Relaxed structures: I-42d SiO2(100) on P-4m2 AlGaAs2(100) [zincblende (110)]

2 cells of SiO2(100) on 3 of AlGaAs2(100), with [001] along [011]; the film is strained by +0.3% and −4.9% in the plane and +1.4% along its normal. The learned potential PET-MAD placed the film on the substrate, for up to three pairs of terminations. DFT then relaxed up to 6 Å on each side of the interface, with the rest of the substrate held and the rest of the film rigid, and the same atoms of each slab alone.

The strained slab of I-42d SiO2(100) alone (64 O and 32 Si atoms), relaxed in r2SCAN+rVV10:
96
Lattice="3.9959 5.6719 0 -7.9918 5.6719 0 0 0 33.6" pbc="T T F"
O -1.086 4.68 7.076
O -5.066 7.477 7.09
O 1.077 6.375 7.714
O -2.92 9.201 7.705
Si -0.499 5.886 7.765
Si -4.493 8.7 7.762
O 2.581 4.188 8.422
O -1.405 7.036 8.458
Si 1.835 5.527 8.865
Si -2.162 8.377 8.874
O 0.343 5.092 9.611
O -3.661 7.948 9.611
O -5.059 3.601 9.661
O 2.946 6.403 9.657
O -2.286 4.167 9.992
O -6.28 7 9.995
Si 0.175 1.321 10.558
Si -3.821 4.169 10.561
Si -0.765 4.303 10.569
Si -4.761 7.146 10.571
O -0.185 2.85 10.916
O -4.167 5.701 10.924
O 0.189 0.44 11.922
O -3.811 3.279 11.92
O -0.836 5.191 11.924
O -4.836 8.035 11.925
O 1.673 5.659 12.506
O -2.323 8.493 12.506
Si 0.171 5.654 13.101
Si 3.176 5.662 13.101
Si -3.824 8.49 13.101
Si -0.82 8.498 13.101
O -0.329 7.074 13.669
O -4.325 9.91 13.669
O -0.79 1.017 14.342
O -4.785 3.853 14.342
O 0.142 4.626 14.342
O -3.853 7.462 14.342
O -2.323 4.245 14.999
O -6.318 7.081 14.999
Si 0.172 1.4 15.577
Si -3.824 4.236 15.577
Si -0.82 4.244 15.577
Si -4.816 7.08 15.577
O -0.329 2.821 16.145
O -4.325 5.656 16.145
O 0.142 0.372 16.818
O -3.853 3.208 16.818
O -0.79 5.271 16.818
O -4.785 8.107 16.818
O 1.673 5.663 17.475
O -2.323 8.499 17.475
Si 0.171 5.654 18.053
Si 3.176 5.662 18.053
Si -3.824 8.49 18.053
Si -0.82 8.498 18.053
O -0.329 7.074 18.622
O -4.325 9.91 18.622
O -0.79 1.017 19.294
O -4.785 3.853 19.294
O 0.142 4.626 19.295
O -3.853 7.462 19.295
O -2.323 4.245 19.951
O -6.318 7.081 19.951
Si 0.172 1.4 20.53
Si -3.824 4.236 20.53
Si -0.82 4.244 20.529
Si -4.816 7.08 20.529
O -0.329 2.821 21.098
O -4.325 5.656 21.098
O 0.134 0.359 21.765
O -3.862 3.195 21.765
O -0.785 5.274 21.775
O -4.781 8.11 21.775
O 1.657 5.822 22.509
O -2.339 8.658 22.509
Si 0.138 5.731 23.007
Si 3.179 5.755 23.045
Si -3.858 8.567 23.007
Si -0.817 8.591 23.045
O -0.436 7.112 23.594
O -4.432 9.947 23.594
O -0.641 1.198 24.203
O -4.637 4.034 24.203
O 0.157 4.575 24.188
O -3.839 7.41 24.188
O -2.261 4.298 25.134
O -6.257 7.134 25.134
Si -0.798 3.784 25.163
Si -4.793 6.62 25.163
Si 0.155 1.133 25.682
Si -3.841 3.969 25.682
O -0.236 2.721 26.158
O -4.232 5.557 26.158
O 0.009 8.433 26.585
O -3.987 11.269 26.585

The interface (18 Al, 36 As, 18 Ga, 64 O and 32 Si atoms), relaxed in r2SCAN+rVV10:
168
Lattice="3.9959 5.6719 0 -7.9918 5.6719 0 0 0 56" pbc="T T F"
As -0.009 1.241 6.589
As -4.005 6.913 6.589
As -0.009 6.913 6.589
Al -2.007 2.427 7.246
Al -6.002 8.099 7.246
Al -2.006 8.099 7.246
Ga 0 0.022 8.737
Ga -3.996 5.694 8.737
Ga 0 5.694 8.737
As -5.995 4.26 8.829
As -1.999 4.26 8.829
As 1.997 4.26 8.829
As -0.003 1.405 10.803
Al -2 2.828 10.829
As -3.999 7.076 10.803
As -0.003 7.076 10.803
Al -5.996 8.499 10.829
Al -2 8.499 10.829
Ga 0 0 12.814
As -1.998 4.251 12.814
As 1.998 4.251 12.814
Ga -3.996 5.672 12.814
Ga 0 5.672 12.814
As -1.998 9.923 12.814
As 0 1.421 14.812
Al -1.998 2.836 14.812
Al 1.998 2.836 14.812
As -3.996 7.093 14.812
As 0 7.093 14.812
Al -1.998 8.508 14.812
Ga 0 0 16.81
As -1.998 4.251 16.81
As 1.998 4.251 16.81
Ga -3.996 5.672 16.81
Ga 0 5.672 16.81
As -1.998 9.923 16.81
As 0 1.421 18.808
Al -1.998 2.836 18.808
Al 1.998 2.836 18.808
As -3.996 7.093 18.808
As 0 7.093 18.808
Al -1.998 8.508 18.808
Ga 0 0 20.806
As -1.998 4.251 20.806
As 1.998 4.251 20.806
Ga -3.996 5.672 20.806
Ga 0 5.672 20.806
As -1.998 9.923 20.806
As 0 1.421 22.804
Al -1.998 2.836 22.804
Al 1.998 2.836 22.804
As -3.996 7.093 22.804
As 0 7.093 22.804
Al -1.998 8.508 22.804
Ga -0.025 5.615 24.746
As -2.047 4.238 24.769
Ga -7.922 5.664 24.756
Ga -4.038 5.697 24.839
As -2.006 9.875 24.845
As 2.053 4.268 24.882
As 0.161 1.542 26.625
Al -1.998 2.679 26.649
As -0.14 7.129 26.653
Al -2.151 8.458 26.869
As -4.062 6.957 26.964
Al -5.885 8.651 27.028
Ga -0.272 5.357 28.261
Ga -3.743 5.143 28.712
Ga -7.545 6.068 28.718
As -1.868 3.617 28.79
As 2.12 4.96 28.773
As -2.034 9.822 28.96
O -6.682 7.27 29.83
O -3.169 6.043 30.194
O -0.397 5.796 30.391
O -4.418 8.536 30.604
Si 1.076 5.157 30.897
Si -5.935 8.05 30.999
Si -2.878 8.845 30.983
Si -1.884 6.107 31.114
O 1.123 3.659 31.488
O -1.873 7.679 31.537
O 1.483 6.211 32.042
O -2.875 9.861 32.251
O -1.866 5.089 32.36
O -5.698 7.217 32.37
O -0.218 1.267 32.874
O -4.352 4.327 32.855
Si -1.767 1.259 33.286
Si -2.827 4.282 33.376
O -2.336 2.752 33.504
Si -5.827 4.288 33.502
Si -6.76 6.983 33.56
O -6.287 5.623 34.295
O -1.867 8.802 34.631
O 1.19 2.448 34.698
O 2.113 6.1 34.668
O -2.807 5.069 34.782
O -0.316 5.647 35.329
O -4.31 8.476 35.336
Si -1.814 5.634 35.915
Si 1.191 5.642 35.914
Si -5.81 8.47 35.915
Si -2.805 8.478 35.914
O 1.682 4.219 36.483
O -2.314 7.055 36.483
O -1.843 4.607 37.156
O 1.221 6.67 37.156
O -5.839 7.443 37.156
O -2.775 9.505 37.156
O -0.312 1.389 37.813
O -4.308 4.225 37.813
Si -1.814 1.38 38.391
Si -5.81 4.216 38.391
Si -2.805 4.224 38.391
Si -6.801 7.06 38.391
O -2.314 2.801 38.959
O -6.31 5.637 38.959
O 1.221 2.416 39.632
O -2.775 5.252 39.632
O 2.153 6.025 39.632
O -1.843 8.861 39.632
O -0.312 5.643 40.289
O -4.308 8.479 40.289
Si -1.814 5.634 40.867
Si 1.191 5.642 40.867
Si -5.81 8.47 40.867
Si -2.805 8.478 40.867
O 1.682 4.219 41.435
O -2.314 7.055 41.435
O -1.843 4.607 42.108
O 1.221 6.67 42.108
O -5.839 7.443 42.108
O -2.775 9.505 42.108
O -0.312 1.389 42.765
O -4.308 4.225 42.765
Si -1.814 1.38 43.343
Si -5.81 4.216 43.343
Si -2.805 4.224 43.343
Si -6.801 7.06 43.343
O -2.314 2.801 43.911
O -6.31 5.637 43.911
O 1.226 2.419 44.589
O -2.77 5.255 44.589
O 2.145 6.011 44.579
O -1.851 8.847 44.579
O -0.328 5.803 45.323
O -4.324 8.639 45.323
Si -1.847 5.712 45.821
Si -5.843 8.548 45.821
Si 1.194 5.735 45.858
Si -2.802 8.571 45.858
O 1.575 4.256 46.408
O -2.421 7.092 46.408
O -1.828 4.555 47.002
O 1.37 6.851 47.017
O -5.824 7.391 47.002
O -2.626 9.687 47.017
O -0.25 1.442 47.947
O -4.246 4.278 47.947
Si -2.783 3.764 47.976
Si -6.779 6.6 47.976
Si 2.166 6.785 48.496
Si -1.83 9.621 48.496
O -2.221 2.701 48.972
O -6.217 5.537 48.972
O 2.02 5.577 49.399
O -1.976 8.413 49.399
